Relaxed crystal structures

AgFeF4 (Cmcm), relaxed in r2SCAN+U:
{"group": "Cmcm", "cell": {"a": 3.886, "b": 11.3, "c": 7.513}, "sites": [["Ag", "4c", 0, 0.2771, 0.25], ["Fe", "4a", 0, 0, 0], ["F", "4b", 0, 0.5, 0], ["F", "4c", 0, 0.0492, 0.25], ["F", "8f", 0, 0.1624, 0.5636]]}

AgFe2OF5 (Pmma), relaxed in r2SCAN+U:
{"group": "Pmma", "cell": {"a": 5.565, "b": 7.444, "c": 5.548}, "sites": [["Ag", "2e", 0.25, 0, 0.2351], ["Fe", "4k", 0.25, 0.247, 0.7584], ["O", "2e", 0.25, 0, 0.8206], ["F", "2f", 0.25, 0.5, 0.6739], ["F", "4g", 0, 0.2962, 0], ["F", "4h", 0, 0.2135, 0.5]]}

NaFe2OF5 (Pmc21), relaxed in r2SCAN+U:
{"group": "Pmc2_1", "cell": {"a": 7.389, "b": 5.426, "c": 5.514}, "sites": [["Na", "2a", 0, 0.7443, 0.035], ["Fe", "4c", 0.2448, 0.7597, 0.496], ["O", "2a", 0, 0.8241, 0.4769], ["F", "2b", 0.5, 0.6767, 0.5116], ["F", "4c", 0.2065, 0.4568, 0.2858], ["F", "4c", 0.289, 0.0564, 0.691]]}

AgFe2OF5 (Imm2), relaxed in r2SCAN+U:
{"group": "Imm2", "cell": {"a": 5.59, "b": 7.517, "c": 5.538}, "sites": [["Ag", "2a", 0, 0, 0], ["Fe", "4d", 0, 0.2354, 0.4811], ["O", "2a", 0, 0, 0.4039], ["F", "2b", 0, 0.5, 0.5445], ["F", "8e", 0.2425, 0.21, 0.743]]}

AgFe2OF5 (Imm2), relaxed in HSE06:
{"group": "Imm2", "cell": {"a": 5.618, "b": 7.55, "c": 5.556}, "sites": [["Ag", "2a", 0, 0, 0], ["Fe", "4d", 0, 0.2342, 0.4797], ["O", "2a", 0, 0, 0.4121], ["F", "2b", 0, 0.5, 0.5304], ["F", "8e", 0.2424, 0.2164, 0.7408]]}

Ag2Fe3O2F7 (Ima2), relaxed in r2SCAN+U:
{"group": "Ima2", "cell": {"a": 7.858, "b": 16.406, "c": 5.525}, "sites": [["Ag", "4b", 0.25, 0.1576, 0.0209], ["Ag", "4b", 0.25, 0.838, 0.03], ["Fe", "4a", 0, 0, 0.0384], ["Fe", "8c", 0.0015, 0.1581, 0.4959], ["O", "8c", 0.0089, 0.0953, 0.2261], ["F", "8c", 0.0183, 0.0782, 0.7458], ["F", "8c", 0.9869, 0.2375, 0.8089], ["F", "4b", 0.25, 0.9913, -0.0023], ["F", "4b", 0.25, 0.1837, 0.5342], ["F", "4b", 0.25, 0.8348, 0.5355]]}

AgFe2OF5 (Pmma), relaxed in r2SCAN+U:
{"group": "Pmma", "cell": {"a": 5.544, "b": 7.729, "c": 5.546}, "sites": [["Ag", "2e", 0.25, 0, 0.237], ["Fe", "4k", 0.25, 0.2723, 0.7462], ["O", "2f", 0.25, 0.5, 0.7095], ["F", "2e", 0.25, 0, 0.7852], ["F", "4g", 0, 0.2498, 0], ["F", "4h", 0, 0.2114, 0.5]]}

Ag2Fe3O2F7 (Ima2), relaxed in r2SCAN+U:
{"group": "Ima2", "cell": {"a": 5.549, "b": 5.521, "c": 23.353}, "sites": [["Ag", "4b", 0.25, 0.7586, 0.082], ["Ag", "4b", 0.25, 0.7587, 0.925], ["Fe", "4b", 0.25, 0.2211, 0.0059], ["Fe", "4b", 0.25, 0.2478, 0.1793], ["Fe", "4b", 0.25, 0.2548, 0.8293], ["O", "4a", 0, 0, 0.0129], ["O", "4b", 0.25, 0.1996, 0.2543], ["F", "4a", 0, 0, 0.4951], ["F", "4b", 0.25, 0.3163, 0.0891], ["F", "4b", 0.25, 0.2167, 0.9196], ["F", "4a", 0, 0, 0.1564], ["F", "4a", 0, 0, 0.6741], ["F", "4a", 0, 0, 0.8374], ["F", "4a", 0, 0, 0.3513]]}

Ag2Fe3O2F7 (Ima2), relaxed in r2SCAN+U:
{"group": "Ima2", "cell": {"a": 23.61, "b": 5.495, "c": 5.489}, "sites": [["Ag", "8c", 0.1704, 0.0013, 0], ["Fe", "4b", 0.25, 0.0323, 0.4834], ["Fe", "8c", 0.075, 0.5007, 0.9993], ["O", "4a", 0, 0, 0.5017], ["O", "4b", 0.25, 0.1919, 0.1816], ["F", "4b", 0.25, 0.7076, 0.2772], ["F", "8c", 0.0878, 0.709, 0.7086], ["F", "8c", 0.0903, 0.2119, 0.7876], ["F", "8c", 0.1653, 0.518, 0.0014]]}

Ag2Fe3O2F7 (Ima2), relaxed in r2SCAN+U:
{"group": "Ima2", "cell": {"a": 5.574, "b": 5.605, "c": 22.852}, "sites": [["Ag", "4b", 0.25, 0.7259, 0.083], ["Ag", "4b", 0.25, 0.7661, 0.26], ["Fe", "4b", 0.25, 0.2502, 0.0017], ["Fe", "4b", 0.25, 0.2577, 0.1658], ["Fe", "4b", 0.25, 0.2561, 0.3495], ["O", "4b", 0.25, 0.3177, 0.0885], ["O", "4b", 0.25, 0.3167, 0.4245], ["F", "4b", 0.25, 0.1974, 0.2544], ["F", "4a", 0, 0, 0.0226], ["F", "4a", 0, 0, 0.4959], ["F", "4a", 0, 0, 0.1652], ["F", "4a", 0, 0, 0.6887], ["F", "4a", 0, 0, 0.3422], ["F", "4a", 0, 0, 0.8241]]}
